Relaxed crystal structures

PtSi (Pnma), relaxed in revTPSS:
{"group": "Pnma", "cell": {"a": 5.563, "b": 3.595, "c": 5.921}, "sites": [["Pt", "4c", 0.0004, 0.25, 0.1904], ["Si", "4c", 0.1757, 0.25, 0.5837]]}

PtSn (P63/mmc), no spin, relaxed in r2SCAN:
{"group": "P6_3/mmc", "cell": {"a": 4.14, "c": 5.475}, "sites": [["Pt", "2a", 0, 0, 0], ["Sn", "2c", "1/3", "2/3", 0.25]]}

CrB (Pnma), relaxed in r2SCAN:
{"group": "Pnma", "cell": {"a": 5.487, "b": 2.93, "c": 4.206}, "sites": [["Cr", "4c", 0.1752, 0.25, 0.123], ["B", "4c", 0.0349, 0.25, 0.6103]]}
